Relaxed structures: AlAs/GaAs0.1875Sb0.8125 on In0.375Al0.625As(110)

Each layer is strained to the substrate's lattice, and an alloy is one quasirandom cell.

A superlattice of the two layers (Al32As38Ga32Sb26), relaxed in r2SCAN:
128
Lattice="8.235 0 0 0 11.646 0 0 0 33.2017" pbc="T T T"
As 2.065 4.356 1.021
As 6.173 4.356 1.038
As 2.064 10.181 1.044
As 6.173 10.179 1.035
Al -0.001 5.726 1.052
Al 4.121 5.745 1.059
Al 0 11.547 1.057
Al 4.12 11.565 1.062
As 0.001 1.435 2.987
As 4.118 1.436 3
Al 2.061 2.845 2.974
Al 6.176 2.843 2.981
As 0.001 7.254 2.988
As 4.118 7.256 3.002
Al 2.06 8.663 2.982
Al 6.176 8.664 2.979
As 2.059 4.341 4.949
As 6.178 4.342 4.947
As 2.059 10.165 4.947
As 6.178 10.166 4.947
Al 0.001 5.766 4.96
Al 4.118 5.764 4.966
Al 0.001 11.591 4.96
Al 4.118 11.589 4.964
As 0.001 1.433 6.934
As 4.118 1.434 6.933
Al 2.059 2.86 6.93
Al 6.177 2.858 6.921
As 0.001 7.253 6.933
As 4.118 7.254 6.934
Al 2.059 8.679 6.919
Al 6.178 8.68 6.923
As 2.058 4.342 8.91
As 6.177 4.344 8.889
Al 0 5.77 8.91
Al 4.118 5.769 8.907
As 2.058 10.168 8.887
As 6.178 10.169 8.893
Al 0.001 11.593 8.909
Al 4.117 11.591 8.903
As 4.12 1.428 10.878
As 8.233 1.425 10.893
Al 2.059 2.848 10.884
Al 6.176 2.852 10.855
As 4.119 7.261 10.875
As 8.233 7.258 10.887
Al 2.059 8.68 10.854
Al 6.176 8.689 10.868
As 2.063 4.346 12.849
As 6.171 4.347 12.81
Al 0.002 5.744 12.85
Al 4.114 5.761 12.84
As 2.062 10.171 12.815
As 6.171 10.169 12.848
Al 0.007 11.581 12.875
Al 4.109 11.596 12.861
Al 6.182 2.82 14.738
Al 2.049 8.633 14.731
As 0.019 1.475 14.816
As 4.095 1.475 14.81
As 0.016 7.231 14.814
As 4.1 7.233 14.812
Al 6.186 8.608 14.763
Al 2.046 2.911 14.855
Ga 4.12 0.051 16.817
Ga 4.016 5.795 16.829
Ga 0 0.178 16.909
As 2.011 4.371 16.874
Sb 6.201 4.363 16.873
Ga 0.075 5.905 16.905
Sb 2.017 10.19 16.866
Sb 6.22 10.187 16.877
Ga 1.981 2.994 18.94
As 0.025 1.515 18.989
Sb 4.106 1.488 18.988
Ga 6.269 2.913 19.036
As 0.022 7.275 18.989
Sb 4.101 7.264 18.994
Ga 1.969 8.739 19.033
Ga 6.272 8.708 19.025
Ga 0.017 0.177 21.081
Ga 0.011 5.968 21.083
Ga 4.103 0.073 21.179
Sb 2.024 4.368 21.189
Sb 6.21 4.387 21.186
Ga 4.107 5.872 21.186
Sb 2.022 10.207 21.184
Sb 6.213 10.211 21.183
Sb 0.012 1.476 23.389
Sb 4.095 1.506 23.392
Ga 6.198 3.009 23.399
Sb 0.018 7.25 23.383
Sb 4.1 7.284 23.395
Ga 2.029 8.836 23.4
Ga 6.207 8.805 23.404
Ga 2.022 3.079 23.496
Ga 4.122 0.043 25.567
As 2.014 4.396 25.593
Sb 6.194 4.384 25.612
Ga 4.012 5.793 25.572
Ga 0.077 5.886 25.648
Sb 2.024 10.205 25.618
Sb 6.215 10.197 25.607
Ga 8.234 0.15 25.658
Ga 1.979 2.996 27.639
As 0.026 1.524 27.701
Sb 4.103 1.499 27.712
As 0.024 7.271 27.708
Sb 4.102 7.258 27.726
Ga 6.273 8.686 27.736
Ga 6.269 2.911 27.766
Ga 1.971 8.724 27.773
Ga 0.011 0.189 29.778
Ga 0.007 5.992 29.805
Ga 4.109 0.056 29.876
Sb 2.017 4.372 29.893
Sb 6.222 4.381 29.935
Ga 4.115 5.864 29.91
Sb 2.014 10.204 29.931
Sb 6.222 10.208 29.887
Sb 8.232 1.436 32.094
Sb 4.121 1.45 32.1
Sb 4.122 7.291 32.106
Sb 8.234 7.274 32.097
Ga 2.046 3.013 32.157
Ga 6.19 3.02 32.18
Ga 2.046 8.851 32.184
Ga 6.193 8.864 32.16
